Relaxed structures: F-43m ZnTe(111)B on P-3m1 Ag2BaS2(0001)

4 cells of ZnTe(111)B on 4 of Ag2BaS2(0001), with [01-1] along [11-20]; the film is strained by +1.1% and +1.1% in the plane and −0.6% along its normal. The learned potential PET-MAD placed the film on the substrate, for up to three pairs of terminations. DFT then relaxed up to 6 Å on each side of the interface, with the rest of the substrate held and the rest of the film rigid, and the same atoms of each slab alone.

The interface (32 Ag, 16 Ba, 32 S, 28 Te and 28 Zn atoms), relaxed in r2SCAN+rVV10:
136
Lattice="8.7052 0 0 -4.3526 7.5389 0 0 0 64" pbc="T T F"
Ag 2.178 1.256 6.696
Ag 6.531 1.256 6.696
Ag 0.002 5.025 6.696
Ag 4.354 5.025 6.696
S 0.001 2.513 7.169
S 4.354 2.513 7.169
S -2.175 6.282 7.169
S 2.178 6.282 7.169
Ba 0.002 0 9.098
Ba 4.355 0 9.098
Ba -2.174 3.77 9.098
Ba 2.179 3.77 9.098
S 2.179 1.255 10.941
S 6.532 1.255 10.941
S 0.003 5.025 10.941
S 4.355 5.025 10.941
Ag 0 2.513 11.825
Ag 4.353 2.513 11.825
Ag -2.176 6.282 11.825
Ag 2.176 6.282 11.825
Ag 2.176 1.256 13.605
Ag 6.529 1.256 13.605
Ag 0 5.026 13.605
Ag 4.353 5.026 13.605
S 0 2.513 14.473
S 4.353 2.513 14.473
S -2.176 6.282 14.473
S 2.176 6.282 14.473
Ba 0 0 16.316
Ba 4.353 0 16.316
Ba -2.176 3.77 16.316
Ba 2.176 3.77 16.316
S 2.176 1.256 18.16
S 6.529 1.256 18.16
S 0 5.026 18.16
S 4.353 5.026 18.16
Ag 0 2.513 19.028
Ag 4.353 2.513 19.028
Ag -2.176 6.282 19.028
Ag 2.176 6.282 19.028
Ag 2.176 1.256 20.808
Ag 6.529 1.256 20.808
Ag 0 5.026 20.808
Ag 4.353 5.026 20.808
S 0 2.513 21.676
S 4.353 2.513 21.676
S -2.176 6.282 21.676
S 2.176 6.282 21.676
Ba 0 0 23.519
Ba 4.353 0 23.519
Ba -2.176 3.77 23.519
Ba 2.176 3.77 23.519
S 2.176 1.256 25.362
S 6.529 1.256 25.362
S 0 5.026 25.362
S 4.353 5.026 25.362
Ag 0 2.513 26.23
Ag 4.353 2.513 26.23
Ag -2.176 6.282 26.23
Ag 2.176 6.282 26.23
Ag 2.176 1.256 28.011
Ag 6.529 1.256 28.011
Ag 0 5.026 28.011
Ag 4.353 5.026 28.011
S 0.058 2.508 28.896
S 4.319 2.523 28.883
S -2.177 6.265 28.861
S 2.178 6.288 28.891
Ba 6.544 3.707 30.63
Ba 4.319 0.01 30.702
Ba 2.198 3.836 30.825
Ba -4.329 7.513 30.753
S 6.533 1.221 32.496
S 2.172 1.324 32.509
S -0.163 5.013 32.676
S 4.545 5.014 32.671
Ag -0.045 2.427 33.418
Ag 4.63 2.617 33.537
Ag 1.701 6.58 33.631
Zn -2.193 5.504 33.697
Ag 3.226 0.354 34.508
Te 0.111 2.222 36.179
Te 2.232 6.003 36.238
Te 4.414 2.294 36.321
Te -2.145 5.971 36.308
Zn 6.706 3.359 37.148
Zn 2.195 3.514 37.143
Zn 4.338 7.303 37.107
Zn 0.144 7.282 37.15
Te 2.206 3.523 39.78
Te 6.565 3.523 39.768
Te 0.024 7.289 39.778
Te 4.389 7.288 39.756
Zn 2.209 1.007 40.618
Zn 6.561 1.007 40.618
Zn 0.032 4.777 40.618
Zn 4.385 4.777 40.618
Te 2.209 1.007 43.256
Te 6.561 1.007 43.256
Te 0.032 4.777 43.256
Te 4.385 4.777 43.256
Zn 0.032 2.264 44.11
Zn 4.385 2.264 44.11
Zn -2.144 6.033 44.11
Zn 2.209 6.033 44.11
Te 0.032 2.264 46.748
Te 4.385 2.264 46.748
Te -2.144 6.033 46.748
Te 2.209 6.033 46.748
Zn 2.209 3.52 47.602
Zn 6.561 3.52 47.602
Zn 0.033 7.29 47.602
Zn 4.385 7.29 47.602
Te 2.209 3.52 50.241
Te 6.561 3.52 50.241
Te 0.032 7.29 50.241
Te 4.385 7.29 50.241
Zn 2.209 1.007 51.095
Zn 6.561 1.007 51.095
Zn 0.032 4.777 51.095
Zn 4.385 4.777 51.095
Te 2.2 1.008 53.724
Te 6.564 1.007 53.725
Te 0.03 4.779 53.743
Te 4.383 4.786 53.724
Zn 4.383 2.268 54.543
Zn 0.03 2.261 54.626
Zn -2.152 6.042 54.623
Zn 2.213 6.041 54.624
Te 4.382 2.268 57.222
Te 0.028 2.046 57.278
Zn -1.987 3.612 57.306
Zn 2.045 3.61 57.303
Te -2.334 6.141 57.274
Te 2.39 6.14 57.277
Zn 0.027 7.112 57.304

The strained slab of F-43m ZnTe(111)B alone (28 Te and 28 Zn atoms), relaxed in r2SCAN+rVV10:
56
Lattice="8.7052 0 0 -4.3526 7.5389 0 0 0 34.56" pbc="T T F"
Te 2.22 6.025 6.607
Te -0.01 2.287 6.75
Te 4.433 2.276 6.748
Te -2.13 5.986 6.747
Zn 2.213 1.005 7.287
Zn 2.222 3.7 7.742
Zn 0.209 7.19 7.739
Zn 4.236 7.186 7.74
Zn 6.572 3.515 7.922
Te 2.211 3.525 10.397
Te 0.042 7.282 10.395
Te 4.382 7.283 10.396
Te 6.563 3.518 10.493
Zn 2.212 1.004 11.269
Zn 6.565 1.004 11.269
Zn 0.036 4.773 11.269
Zn 4.389 4.773 11.269
Te 2.213 1.004 13.907
Te 6.565 1.004 13.907
Te 0.036 4.773 13.907
Te 4.389 4.773 13.907
Zn 0.036 2.26 14.761
Zn 4.389 2.26 14.761
Zn -2.14 6.03 14.761
Zn 2.212 6.03 14.761
Te 0.036 2.26 17.4
Te 4.389 2.26 17.4
Te -2.14 6.03 17.4
Te 2.213 6.03 17.4
Zn 2.213 3.517 18.254
Zn 6.565 3.517 18.254
Zn 0.036 7.286 18.254
Zn 4.389 7.286 18.254
Te 2.212 3.517 20.892
Te 6.565 3.517 20.892
Te 0.036 7.286 20.892
Te 4.389 7.286 20.892
Zn 2.212 1.004 21.746
Zn 6.565 1.004 21.746
Zn 0.036 4.773 21.746
Zn 4.389 4.773 21.746
Te 2.204 1.004 24.376
Te 6.568 1.003 24.376
Te 0.034 4.776 24.394
Te 4.387 4.782 24.376
Zn 4.386 2.264 25.194
Zn 0.033 2.257 25.277
Zn -2.148 6.038 25.274
Zn 2.217 6.037 25.275
Te 0.031 2.042 27.929
Te 4.386 2.264 27.874
Te -2.33 6.137 27.925
Te 2.394 6.137 27.928
Zn -1.983 3.609 27.958
Zn 2.048 3.606 27.954
Zn 0.031 7.109 27.955

The interface (32 Ag, 16 Ba, 32 S, 28 Te and 28 Zn atoms), relaxed in r2SCAN+rVV10:
136
Lattice="8.7052 0 0 -4.3526 7.5389 0 0 0 69.12" pbc="T T F"
Ag 2.178 1.256 7.357
Ag 6.531 1.256 7.357
Ag 0.002 5.025 7.357
Ag 4.354 5.025 7.357
S 0.001 2.513 7.83
S 4.354 2.513 7.83
S -2.175 6.282 7.83
S 2.178 6.282 7.83
Ba 0.002 0 9.759
Ba 4.355 0 9.759
Ba -2.174 3.77 9.759
Ba 2.179 3.77 9.759
S 2.179 1.255 11.602
S 6.532 1.255 11.602
S 0.003 5.025 11.602
S 4.355 5.025 11.602
Ag 0 2.513 12.486
Ag 4.353 2.513 12.486
Ag -2.176 6.282 12.486
Ag 2.176 6.282 12.486
Ag 2.176 1.256 14.266
Ag 6.529 1.256 14.266
Ag 0 5.026 14.266
Ag 4.353 5.026 14.266
S 0 2.513 15.134
S 4.353 2.513 15.134
S -2.176 6.282 15.134
S 2.176 6.282 15.134
Ba 0 0 16.977
Ba 4.353 0 16.977
Ba -2.176 3.77 16.977
Ba 2.176 3.77 16.977
S 2.176 1.256 18.82
S 6.529 1.256 18.82
S 0 5.026 18.82
S 4.353 5.026 18.82
Ag 0 2.513 19.689
Ag 4.353 2.513 19.689
Ag -2.176 6.282 19.689
Ag 2.176 6.282 19.689
Ag 2.176 1.256 21.469
Ag 6.529 1.256 21.469
Ag 0 5.026 21.469
Ag 4.353 5.026 21.469
S 0 2.513 22.337
S 4.353 2.513 22.337
S -2.176 6.282 22.337
S 2.176 6.282 22.337
Ba 0 0 24.18
Ba 4.353 0 24.18
Ba -2.176 3.77 24.18
Ba 2.176 3.77 24.18
S 2.176 1.256 26.023
S 6.529 1.256 26.023
S 0 5.026 26.023
S 4.353 5.026 26.023
Ag 0 2.513 26.892
Ag 4.353 2.513 26.892
Ag -2.176 6.282 26.892
Ag 2.176 6.282 26.892
Ag 2.176 1.256 28.672
Ag 6.529 1.256 28.672
Ag 0 5.026 28.672
Ag 4.353 5.026 28.672
S 0.001 2.509 29.537
S 4.354 2.503 29.541
S -2.17 6.282 29.541
S 2.172 6.281 29.542
Ba 2.182 3.766 31.379
Ba 6.525 3.767 31.379
Ba 0.001 7.534 31.414
Ba 4.354 7.528 31.379
S 2.168 1.253 33.324
S 6.537 1.255 33.32
S -0.001 5.013 33.314
S 4.352 5.019 33.258
Ag 0.004 2.508 33.783
Ag 4.357 2.53 33.919
Ag -2.19 6.267 33.917
Ag 2.198 6.268 33.919
Te 4.329 2.363 36.781
Te -2.147 6.227 36.784
Te 2.088 6.234 36.784
Zn -0.031 7.453 37.844
Zn 2.665 3.981 37.886
Zn 5.983 3.981 37.897
Zn 4.325 6.856 37.892
Te 2.13 3.672 40.443
Te 6.514 3.671 40.45
Te 4.322 7.466 40.449
Te -0.031 7.45 40.471
Zn 2.166 1.156 41.299
Zn 6.481 1.153 41.299
Zn 4.324 4.933 41.308
Zn -0.027 4.958 41.299
Te 2.139 1.175 43.941
Te 6.492 1.175 43.941
Te -0.037 4.945 43.941
Te 4.316 4.945 43.941
Zn -0.037 2.432 44.796
Zn 4.316 2.432 44.796
Zn -2.213 6.201 44.796
Zn 2.139 6.201 44.796
Te -0.037 2.432 47.434
Te 4.316 2.432 47.434
Te -2.213 6.201 47.434
Te 2.139 6.201 47.434
Zn 2.139 3.688 48.288
Zn 6.492 3.688 48.288
Zn -0.037 7.458 48.288
Zn 4.316 7.458 48.288
Te 2.139 3.688 50.926
Te 6.492 3.688 50.926
Te -0.037 7.458 50.926
Te 4.316 7.458 50.926
Zn 2.139 1.175 51.78
Zn 6.492 1.175 51.78
Zn -0.037 4.945 51.78
Zn 4.316 4.945 51.78
Te 2.139 1.175 54.419
Te 6.492 1.175 54.419
Te -0.037 4.945 54.419
Te 4.316 4.945 54.419
Zn -0.043 2.437 55.239
Zn 4.321 2.437 55.226
Zn -2.213 6.196 55.243
Zn 2.14 6.203 55.212
Te -0.152 2.505 57.937
Te 4.434 2.502 57.904
Te -2.205 6.06 57.942
Te 2.148 6.208 57.951
Zn 2.147 3.599 58.147
Zn -0.111 7.511 58.148
Zn -4.296 7.51 58.158
Zn 6.485 3.682 59.358
Te 6.288 3.57 61.755

The strained slab of F-43m ZnTe(111)B alone (28 Te and 28 Zn atoms), relaxed in r2SCAN+rVV10:
56
Lattice="8.7052 0 0 -4.3526 7.5389 0 0 0 38.4" pbc="T T F"
Te 4.325 2.361 6.71
Te -2.154 6.215 6.71
Te 2.091 6.221 6.709
Zn 2.672 3.98 7.838
Zn 5.973 3.979 7.844
Zn 4.323 6.836 7.838
Zn -0.03 7.446 7.786
Te 2.126 3.666 10.389
Te 6.508 3.666 10.394
Te -0.035 7.444 10.414
Te 4.318 7.46 10.39
Zn 2.163 1.149 11.242
Zn 6.475 1.147 11.242
Zn -0.033 4.954 11.242
Zn 4.318 4.929 11.254
Te 2.138 1.159 13.886
Te 6.49 1.159 13.886
Te -0.039 4.928 13.886
Te 4.314 4.928 13.886
Zn -0.039 2.415 14.74
Zn 4.314 2.415 14.74
Zn -2.215 6.184 14.74
Zn 2.138 6.184 14.74
Te -0.039 2.415 17.378
Te 4.314 2.415 17.378
Te -2.215 6.184 17.378
Te 2.138 6.184 17.378
Zn 2.138 3.671 18.233
Zn 6.49 3.671 18.233
Zn -0.039 7.441 18.233
Zn 4.314 7.441 18.233
Te 2.138 3.671 20.871
Te 6.49 3.671 20.871
Te -0.039 7.441 20.871
Te 4.314 7.441 20.871
Zn 2.138 1.158 21.725
Zn 6.49 1.158 21.725
Zn -0.039 4.928 21.725
Zn 4.314 4.928 21.725
Te 2.138 1.159 24.363
Te 6.49 1.159 24.363
Te -0.039 4.928 24.363
Te 4.314 4.928 24.363
Zn -0.044 2.42 25.184
Zn 4.319 2.42 25.171
Zn -2.214 6.179 25.188
Zn 2.138 6.187 25.157
Te 4.432 2.485 27.849
Te -0.154 2.489 27.882
Te -2.207 6.044 27.886
Te 2.147 6.191 27.895
Zn 2.146 3.583 28.091
Zn -4.297 7.493 28.102
Zn -0.113 7.494 28.093
Zn 6.484 3.665 29.303
Te 6.286 3.553 31.699
